Relaxed structures: P63/mmc Ti2AlN(0001) on Fm-3m TiN(100)

6 cells of Ti2AlN(0001) on 5 of TiN(100), with [11-20] along [011]; the film is strained by +0.6% and −3.2% in the plane and +0.9% along its normal. The learned potential PET-MAD placed the film on the substrate, for up to three pairs of terminations. DFT then relaxed up to 6 Å on each side of the interface, with the rest of the substrate held and the rest of the film rigid, and the same atoms of each slab alone.

The interface (12 Al, 42 N and 54 Ti atoms), relaxed in r2SCAN+rVV10:
108
Lattice="2.9929 0 0 0 14.9645 0 0 0 38.4" pbc="T T F"
N 0.001 0 7.074
N 0.001 2.993 7.074
N 0.001 5.985 7.074
N 0.001 8.978 7.074
N 0.001 11.971 7.074
Ti 1.496 1.494 7.256
Ti 1.496 4.487 7.256
Ti 1.496 7.48 7.256
Ti 1.496 10.473 7.256
Ti 1.496 13.466 7.256
N 1.496 1.495 9.237
N 1.496 4.488 9.237
N 1.496 7.48 9.237
N 1.496 10.473 9.237
N 1.496 13.466 9.237
Ti 2.991 2.991 9.257
Ti 2.991 5.984 9.257
Ti 2.991 8.977 9.257
Ti 2.991 11.969 9.257
Ti 2.991 14.962 9.257
Ti 1.494 1.496 11.337
Ti 1.494 4.489 11.337
Ti 1.494 7.482 11.337
Ti 1.494 10.475 11.337
Ti 1.494 13.468 11.337
N 2.992 -0.001 11.367
N 2.992 2.992 11.367
N 2.992 5.984 11.367
N 2.992 8.977 11.367
N 2.992 11.97 11.367
N 1.495 1.499 13.439
N 1.495 10.471 13.436
N 1.495 13.469 13.436
Ti 2.991 0.004 13.458
Ti 2.991 2.996 13.49
N 1.495 4.494 13.487
Ti 2.991 5.983 13.525
N 1.495 7.475 13.478
Ti 2.991 8.974 13.488
Ti 2.991 11.966 13.461
Ti 1.495 1.5 15.544
Ti 1.495 10.459 15.54
N 2.991 11.967 15.511
Ti 1.495 13.466 15.534
N 2.991 14.961 15.513
N 2.991 3.006 15.566
Ti 1.495 4.511 15.582
Ti 1.495 7.465 15.551
N 2.991 8.963 15.57
N 2.991 5.986 15.651
Ti 2.992 11.983 17.501
Ti 2.992 14.941 17.519
Ti 2.991 2.873 17.582
Ti 2.992 9.11 17.598
N 1.495 1.417 17.696
Ti 2.992 5.984 17.748
N 1.495 10.544 17.693
N 1.495 13.462 17.931
N 1.496 4.448 18.32
N 1.496 7.536 18.49
Ti 1.496 1.137 19.797
Ti 1.496 10.832 19.805
Ti 2.993 13.465 19.847
Ti 2.993 3.693 19.995
Ti 1.496 5.972 20.049
Ti 2.993 8.271 19.995
N 2.993 11.757 21.042
N 1.496 14.318 20.986
N 2.993 1.871 21.084
N 1.496 9.244 21.099
N 1.496 4.33 21.264
N 2.993 6.766 21.279
Ti 2.993 0.146 22.185
Ti 2.993 10.122 22.24
Ti 1.496 12.607 22.189
Ti 1.496 2.62 22.291
Ti 2.993 5.122 22.398
Ti 1.496 7.634 22.369
Al 1.496 0.94 24.538
Al 2.992 3.434 24.538
Al 1.496 5.928 24.538
Al 2.992 8.422 24.538
Al 1.496 10.916 24.538
Al 2.992 13.41 24.538
Ti 0.001 0.121 26.755
Ti 1.497 2.615 26.755
Ti 0.001 5.109 26.755
Ti 1.497 7.603 26.755
Ti 0.001 10.097 26.755
Ti 1.497 12.591 26.755
N 0.002 1.791 27.932
N 1.498 4.285 27.932
N 0.002 6.779 27.932
N 1.498 9.273 27.932
N 0.002 11.767 27.932
N 1.498 14.261 27.932
Ti 1.5 0.966 29.112
Ti 0.003 3.46 29.112
Ti 1.5 5.954 29.112
Ti 0.003 8.448 29.112
Ti 1.5 10.942 29.112
Ti 0.003 13.436 29.112
Al 0.01 0.156 31.352
Al 1.506 2.651 31.352
Al 0.01 5.145 31.352
Al 1.506 7.639 31.352
Al 0.01 10.133 31.352
Al 1.506 12.627 31.352

The strained slab of P63/mmc Ti2AlN(0001) alone (12 Al, 12 N and 24 Ti atoms), relaxed in r2SCAN+rVV10:
48
Lattice="2.9929 0 0 0 14.9645 0 0 0 25.6" pbc="T T F"
Ti 1.499 0.975 7.106
Ti 0.003 3.469 7.107
Ti 1.499 5.963 7.107
Ti 0.003 8.457 7.107
Ti 1.499 10.951 7.107
Ti 0.003 13.445 7.107
N 0.003 1.805 8.257
N 1.499 4.299 8.257
N 0.003 6.793 8.257
N 1.499 9.287 8.257
N 0.003 11.781 8.257
N 1.499 14.275 8.257
Ti 0.003 0.14 9.432
Ti 1.499 2.634 9.432
Ti 0.003 5.128 9.432
Ti 1.499 7.622 9.432
Ti 0.003 10.117 9.432
Ti 1.499 12.611 9.432
Al 1.499 0.943 11.681
Al 0.002 3.437 11.681
Al 1.499 5.931 11.681
Al 0.002 8.425 11.681
Al 1.499 10.919 11.681
Al 0.002 13.413 11.681
Ti 0.004 0.123 13.897
Ti 1.5 2.617 13.897
Ti 0.004 5.111 13.897
Ti 1.5 7.605 13.897
Ti 0.004 10.1 13.897
Ti 1.5 12.594 13.897
N 0.005 1.793 15.074
N 1.501 4.287 15.074
N 0.005 6.782 15.074
N 1.501 9.276 15.074
N 0.005 11.77 15.074
N 1.501 14.264 15.074
Ti 1.503 0.968 16.255
Ti 0.006 3.462 16.255
Ti 1.503 5.956 16.255
Ti 0.006 8.451 16.255
Ti 1.503 10.945 16.255
Ti 0.006 13.439 16.255
Al 0.013 0.159 18.495
Al 1.509 2.653 18.495
Al 0.013 5.147 18.495
Al 1.509 7.641 18.495
Al 0.013 10.135 18.495
Al 1.509 12.629 18.495
